Relaxed crystal structures

HfGa2Al (I4/mmm), relaxed in r2SCAN:
{"group": "I4/mmm", "cell": {"a": 3.896, "c": 8.805}, "sites": [["Hf", "2a", 0, 0, 0], ["Al", "2b", 0, 0, 0.5], ["Ga", "4d", 0, 0.5, 0.25]]}

Li2HfAl (F-43m), relaxed in r2SCAN:
{"group": "F-43m", "cell": {"a": 6.54}, "sites": [["Hf", "4a", 0, 0, 0], ["Al", "4c", 0.25, 0.25, 0.25], ["Li", "4b", 0.5, 0.5, 0.5], ["Li", "4d", 0.75, 0.75, 0.75]]}

Au2HfAl (Fm-3m), relaxed in r2SCAN:
{"group": "Fm-3m", "cell": {"a": 6.573}, "sites": [["Hf", "4a", 0, 0, 0], ["Al", "4b", 0.5, 0.5, 0.5], ["Au", "8c", 0.25, 0.25, 0.25]]}

Au2HfAl (Fm-3m), relaxed in PBEsol:
{"group": "Fm-3m", "cell": {"a": 6.541}, "sites": [["Hf", "4a", 0, 0, 0], ["Al", "4b", 0.5, 0.5, 0.5], ["Au", "8c", 0.25, 0.25, 0.25]]}

HfGa2Al (I-4m2), relaxed in r2SCAN:
{"group": "I-4m2", "cell": {"a": 3.861, "c": 9.032}, "sites": [["Hf", "2a", 0, 0, 0], ["Ga", "2b", 0, 0, 0.5], ["Ga", "2c", 0, 0.5, 0.25], ["Al", "2d", 0, 0.5, 0.75]]}

HfZn2Al (P4/mmm), relaxed in r2SCAN:
{"group": "P4/mmm", "cell": {"a": 3.996, "c": 4.037}, "sites": [["Hf", "1a", 0, 0, 0], ["Al", "1c", 0.5, 0.5, 0], ["Zn", "2e", 0, 0.5, 0.5]]}

HfGa2Al (P4/mmm), relaxed in r2SCAN:
{"group": "P4/mmm", "cell": {"a": 4.096, "c": 3.985}, "sites": [["Hf", "1a", 0, 0, 0], ["Al", "1c", 0.5, 0.5, 0], ["Ga", "2e", 0, 0.5, 0.5]]}

HfAl2Si (I4/mmm), relaxed in r2SCAN:
{"group": "I4/mmm", "cell": {"a": 3.815, "c": 8.928}, "sites": [["Hf", "2a", 0, 0, 0], ["Si", "2b", 0, 0, 0.5], ["Al", "4d", 0, 0.5, 0.25]]}

HfAl2Ge (I4/mmm), relaxed in r2SCAN:
{"group": "I4/mmm", "cell": {"a": 3.862, "c": 9.057}, "sites": [["Hf", "2a", 0, 0, 0], ["Ge", "2b", 0, 0, 0.5], ["Al", "4d", 0, 0.5, 0.25]]}

HfZnGaAl (Pmmm), relaxed in r2SCAN:
{"group": "Pmmm", "cell": {"a": 3.989, "b": 4.05, "c": 4.009}, "sites": [["Hf", "1a", 0, 0, 0], ["Al", "1f", 0.5, 0.5, 0], ["Ga", "1d", 0.5, 0, 0.5], ["Zn", "1g", 0, 0.5, 0.5]]}

HfAl2Si (I-4m2), relaxed in r2SCAN:
{"group": "I-4m2", "cell": {"a": 3.877, "c": 8.531}, "sites": [["Hf", "2a", 0, 0, 0], ["Al", "2b", 0, 0, 0.5], ["Si", "2c", 0, 0.5, 0.25], ["Al", "2d", 0, 0.5, 0.75]]}

HfZnAlGe (Pmmm), relaxed in r2SCAN:
{"group": "Pmmm", "cell": {"a": 3.94, "b": 4.276, "c": 3.937}, "sites": [["Hf", "1a", 0, 0, 0], ["Al", "1f", 0.5, 0.5, 0], ["Ge", "1d", 0.5, 0, 0.5], ["Zn", "1g", 0, 0.5, 0.5]]}

HfGaAl2 (P4/mmm), relaxed in r2SCAN:
{"group": "P4/mmm", "cell": {"a": 4.051, "c": 4.059}, "sites": [["Hf", "1a", 0, 0, 0], ["Ga", "1c", 0.5, 0.5, 0], ["Al", "2e", 0, 0.5, 0.5]]}

HfGaAlSi (I-4m2), relaxed in r2SCAN:
{"group": "I-4m2", "cell": {"a": 3.852, "c": 8.685}, "sites": [["Hf", "2a", 0, 0, 0], ["Ga", "2b", 0, 0, 0.5], ["Si", "2c", 0, 0.5, 0.25], ["Al", "2d", 0, 0.5, 0.75]]}

Hf2AlGe (Amm2), relaxed in PBEsol:
{"group": "Amm2", "cell": {"a": 3.827, "b": 3.749, "c": 10.099}, "sites": [["Hf", "2a", 0, 0, 0.152], ["Al", "2a", 0, 0, 0.4228], ["Hf", "2b", 0.5, 0, 0.8562], ["Ge", "2b", 0.5, 0, 0.5839]]}

HfGaAlGe (I-4m2), relaxed in r2SCAN:
{"group": "I-4m2", "cell": {"a": 3.84, "c": 9.152}, "sites": [["Hf", "2a", 0, 0, 0], ["Ge", "2b", 0, 0, 0.5], ["Ga", "2c", 0, 0.5, 0.25], ["Al", "2d", 0, 0.5, 0.75]]}

HfAl2Ge (I4/mmm), relaxed in PBEsol:
{"group": "I4/mmm", "cell": {"a": 3.85, "c": 9.025}, "sites": [["Hf", "2a", 0, 0, 0], ["Ge", "2b", 0, 0, 0.5], ["Al", "4d", 0, 0.5, 0.25]]}
